Relaxed structures: Cu(001) on LaInO3(100) (orthorhombic perovskite structure)

The metal film is strained to fit the substrate, and the learned potential PET-MAD placed it. DFT then relaxed the substrate's upper half and the film's two nearest planes, with the rest of the film rigid.

The substrate's slab alone (16 In, 16 La and 48 O atoms), relaxed in r2SCAN+rVV10:
80
Lattice="0 5.7177 0 -16.4382 0 0 0 0 28.9357" pbc="T T F"
O -16.298 1.949 5.5
O -12.473 1.949 5.5
O -8.079 1.949 5.5
O -4.254 1.949 5.5
O -14.385 5.07 6.036
O -6.166 5.07 6.036
La -10.276 2.728 6.146
La -2.057 2.728 6.146
In -16.324 0.088 6.436
In -12.447 0.088 6.436
In -8.105 0.088 6.436
In -4.227 0.088 6.436
O -10.276 0.398 6.503
O -2.057 0.398 6.503
La -14.386 2.8 6.546
La -6.167 2.8 6.546
O -11.851 4.03 7.494
O -8.699 4.03 7.493
O -3.632 4.03 7.494
O -0.48 4.03 7.493
O -15.976 1.063 8.28
O -12.79 1.062 8.282
O -7.757 1.063 8.28
O -4.57 1.062 8.282
O -14.384 3.534 9.017
O -6.165 3.534 9.017
La -10.275 5.594 8.975
La -2.056 5.594 8.975
In -16.404 2.884 9.303
In -12.365 2.883 9.303
In -8.184 2.884 9.303
In -4.146 2.883 9.303
O -10.274 2.26 9.425
O -2.055 2.26 9.425
La -14.384 0.092 9.751
La -6.165 0.092 9.751
O -11.841 4.599 10.513
O -8.707 4.599 10.513
O -3.622 4.599 10.513
O -0.487 4.599 10.513
O -15.951 1.74 11.127
O -12.816 1.74 11.127
O -7.732 1.74 11.127
O -4.597 1.74 11.127
La -10.274 2.95 11.889
La -2.055 2.95 11.889
O -14.384 5.118 12.215
O -6.165 5.118 12.215
In -12.294 0.024 12.337
In -8.255 0.024 12.337
In -4.075 0.024 12.337
In -0.036 0.024 12.337
O -10.275 0.674 12.623
O -2.056 0.674 12.623
La -14.386 2.735 12.666
La -6.167 2.735 12.666
O -11.865 3.923 13.36
O -8.678 3.92 13.357
O -3.646 3.923 13.36
O -0.459 3.92 13.357
O -15.961 1.171 14.145
O -12.809 1.171 14.146
O -7.742 1.171 14.145
O -4.59 1.171 14.146
O -14.386 3.256 15.138
O -6.167 3.256 15.138
La -10.278 5.659 15.092
La -2.059 5.659 15.092
In -12.215 2.947 15.204
In -8.338 2.947 15.203
In -3.996 2.947 15.204
In -0.119 2.947 15.203
La -14.386 5.587 15.493
La -6.167 5.587 15.493
O -10.277 2.211 15.603
O -2.057 2.211 15.603
O -12.19 4.809 16.14
O -8.364 4.808 16.139
O -3.97 4.809 16.14
O -0.145 4.808 16.139

The strained film alone (60 Cu atoms), relaxed in r2SCAN+rVV10:
60
Lattice="0 5.7177 0 -16.4382 0 0 0 0 28.9357" pbc="T T F"
Cu -13.833 0.932 18.305
Cu -8.354 0.932 18.305
Cu -2.874 0.932 18.305
Cu -11.641 2.075 18.305
Cu -6.162 2.075 18.305
Cu -0.683 2.075 18.305
Cu -14.929 3.219 18.305
Cu -9.45 3.219 18.305
Cu -3.97 3.219 18.305
Cu -12.737 4.362 18.305
Cu -7.258 4.362 18.305
Cu -1.779 4.362 18.305
Cu -16.025 5.506 18.305
Cu -10.546 5.506 18.305
Cu -5.066 5.506 18.305
Cu -12.188 0.36 20.061
Cu -6.709 0.36 20.061
Cu -1.229 0.36 20.061
Cu -15.476 1.504 20.061
Cu -9.996 1.504 20.061
Cu -4.517 1.504 20.061
Cu -13.284 2.647 20.061
Cu -7.805 2.647 20.061
Cu -2.325 2.647 20.061
Cu -11.092 3.791 20.061
Cu -5.613 3.791 20.061
Cu -0.134 3.791 20.061
Cu -14.38 4.934 20.061
Cu -8.9 4.934 20.061
Cu -3.421 4.934 20.061
Cu -13.832 0.933 21.89
Cu -8.353 0.933 21.89
Cu -2.873 0.933 21.89
Cu -11.64 2.077 21.89
Cu -6.161 2.077 21.89
Cu -0.682 2.077 21.89
Cu -14.928 3.22 21.89
Cu -9.449 3.22 21.89
Cu -3.969 3.22 21.89
Cu -12.736 4.364 21.89
Cu -7.257 4.364 21.89
Cu -1.777 4.364 21.89
Cu -16.024 5.507 21.89
Cu -10.544 5.507 21.89
Cu -5.065 5.507 21.89
Cu -12.188 0.361 23.67
Cu -6.709 0.361 23.67
Cu -1.23 0.361 23.67
Cu -15.476 1.505 23.67
Cu -9.996 1.505 23.67
Cu -4.517 1.505 23.67
Cu -13.284 2.648 23.67
Cu -7.805 2.648 23.67
Cu -2.325 2.648 23.67
Cu -11.092 3.792 23.67
Cu -5.613 3.792 23.67
Cu -0.134 3.792 23.67
Cu -14.38 4.935 23.67
Cu -8.901 4.935 23.67
Cu -3.421 4.935 23.67
